Relaxed surfaces of Ge4SbTe5 (Immm)

Miller indices refer to the conventional cell with roughly a = 4.2 Å, b = 6.1 Å, c = 21.9 Å. A slab's termination, or an adsorbate's site, needn't be the most stable one. Unless it was free, the lattice is the bulk crystal's, which may come from another functional.

A (031) slab (24 Ge, 6 Sb and 30 Te atoms), relaxed in r2SCAN+rVV10 with the first 22 atoms held:
60
Lattice="4.1874 0 0 2.0937 32.3805 0 0 0 26.0192" pbc="T T F"
Ge 4.187 13.449 10.917
Te 2.094 11.256 11.121
Ge 4.187 9.063 11.325
Te 2.094 7.011 11.516
Ge 4.187 4.879 11.714
Te 2.094 2.838 11.904
Sb 4.187 0.555 12.116
Te 4.187 30.653 12.329
Ge 2.094 28.612 12.518
Te 4.187 26.481 12.717
Ge 2.094 24.428 12.908
Te 4.187 22.235 13.112
Ge 2.094 20.042 13.316
Te 4.187 17.989 13.506
Ge 2.094 15.858 13.705
Te 4.187 13.817 13.895
Sb 2.094 11.534 14.107
Te 4.187 9.251 14.319
Ge 2.094 7.21 14.509
Te 4.187 5.079 14.707
Ge 2.094 3.026 14.898
Te 4.187 0.833 15.102
Te 4.187 21.677 7.1
Ge 2.094 19.915 7.378
Te 4.187 17.262 7.51
Sb 2.094 11.121 7.681
Ge 2.094 15.488 7.941
Te 4.187 13.058 8.02
Te 4.187 8.76 8.491
Ge 2.094 6.906 8.741
Te 4.187 4.521 8.835
Te 4.187 0.188 9.066
Ge 2.094 2.677 9.121
Ge 4.187 30.764 9.52
Te 2.094 28.34 9.678
Te 2.094 24.179 9.961
Ge 4.187 26.523 9.998
Sb 4.187 22.135 10.149
Ge 4.187 17.737 10.235
Te 2.094 19.667 10.209
Te 2.094 15.454 10.727
Ge 4.187 31.343 15.502
Te 2.094 28.874 15.663
Te 2.094 24.63 15.98
Ge 4.187 27.035 16.076
Ge 4.187 18.443 16.233
Te 2.094 20.321 16.188
Te 2.094 16.029 16.6
Ge 4.187 14.184 16.662
Sb 4.187 22.778 16.824
Ge 4.187 9.889 17.118
Te 2.094 11.699 17.254
Te 2.094 7.428 17.393
Ge 4.187 5.623 17.453
Te 2.094 3.229 17.795
Te 4.187 31.374 18.255
Ge 2.094 29.465 18.362
Sb 4.187 1.481 18.689
Ge 2.094 25.045 18.662
Te 4.187 27 18.804

A (217) slab (28 Ge, 7 Sb and 35 Te atoms), relaxed in r2SCAN+rVV10 with the first 26 atoms held:
70
Lattice="12.7046 0 0 -0.7609 12.7815 0 0 0 25.8547" pbc="T T F"
Sb 9.803 5.35 10.825
Te 1.309 10.54 11.01
Ge 6.281 2.963 11.187
Te 10.493 8.348 11.246
Ge 2.76 0.628 11.514
Te 6.972 5.885 11.656
Ge 11.183 11.141 11.799
Te 3.45 3.422 12.066
Ge 7.662 8.807 12.126
Te -0.071 1.23 12.302
Sb 4.14 6.42 12.487
Te 8.352 11.61 12.673
Ge 0.619 4.033 12.849
Te 4.831 9.418 12.909
Ge 9.803 1.698 13.176
Te 1.309 6.955 13.318
Ge 5.521 12.211 13.461
Te 10.493 4.492 13.728
Ge 1.999 9.877 13.788
Te 6.972 2.3 13.964
Sb 11.183 7.49 14.15
Te 2.69 12.68 14.335
Ge 7.662 5.103 14.511
Te 11.873 10.488 14.571
Ge 4.14 2.768 14.838
Te 8.352 8.025 14.981
Sb 10.424 3.063 6.925
Ge 12.107 5.109 7.319
Te 3.447 10.67 7.42
Te -0.013 8.445 7.677
Te 9.401 5.57 7.848
Ge 4.693 0.53 8.056
Ge 0.887 10.993 8.291
Te 5.686 3.67 8.458
Sb 2.851 4.07 8.625
Ge 10.118 9.064 8.553
Te 2.122 1.268 8.722
Ge 6.198 6.319 9.025
Te 10.472 11.733 9.078
Ge 11.599 2.183 9.26
Te 6.992 9.439 9.396
Te 3.525 7.114 9.644
Ge 4.293 9.919 9.954
Ge 7.778 12.062 9.999
Te 0.03 4.747 10.077
Ge 0.593 7.779 10.245
Te 9.105 2.427 10.482
Te 5.554 0.16 10.683
Ge 0.535 0.65 15.042
Te 4.917 5.568 15.399
Te 1.34 3.321 15.675
Ge 8.906 11.145 15.717
Sb 5.467 8.784 15.869
Ge 1.909 6.529 16.013
Te 10.474 1.066 16.082
Te 6.208 11.572 16.334
Ge 11.2 4.036 16.365
Ge 7.759 1.815 16.563
Te 2.64 9.155 16.637
Te 11.943 6.765 16.956
Ge 3.128 12.261 17.058
Te 8.381 4.477 17.273
Sb -0.38 9.953 17.389
Te 4.762 2.057 17.681
Ge 8.905 7.678 17.68
Ge 5.796 5.268 17.992
Te 0.555 12.723 18.033
Ge 2.17 2.596 18.199
Te 9.614 10.309 18.278
Te 6.317 7.903 18.59
